Relaxed crystal structures

LiC8 (P6/mmm), relaxed in r2SCAN:
{"group": "P6/mmm", "cell": {"a": 4.957, "c": 3.682}, "sites": [["Li", "1a", 0, 0, 0], ["C", "6m", 0.1676, 0.3352, 0.5], ["C", "2d", "1/3", "2/3", 0.5]]}

LiC6 (R-3m), relaxed in r2SCAN:
{"group": "R-3m", "cell": {"a": 4.306, "c": 11.046}, "sites": [["Li", "3a", 0, 0, 0], ["C", "18g", 0.3331, 0, 0.5]]}

LiC6 (P-6m2), relaxed in r2SCAN:
{"group": "P-6m2", "cell": {"a": 2.495, "c": 10.441}, "sites": [["Li", "1a", 0, 0, 0], ["C", "2h", "1/3", "2/3", 0.1683], ["C", "2i", "2/3", "1/3", 0.1685], ["C", "1b", 0, 0, 0.5], ["C", "1d", "1/3", "2/3", 0.5]]}

LiC6 (P63/mmc), relaxed in r2SCAN:
{"group": "P6_3/mmc", "cell": {"a": 4.306, "c": 7.367}, "sites": [["Li", "2c", "1/3", "2/3", 0.25], ["C", "12i", 0.3332, 0, 0]]}

LiC6 (Cmmm), relaxed in r2SCAN:
{"group": "Cmmm", "cell": {"a": 2.495, "b": 12.915, "c": 3.579}, "sites": [["Li", "2a", 0, 0, 0], ["C", "4j", 0, 0.1128, 0.5], ["C", "4j", 0, 0.2229, 0.5], ["C", "4j", 0, 0.4432, 0.5]]}
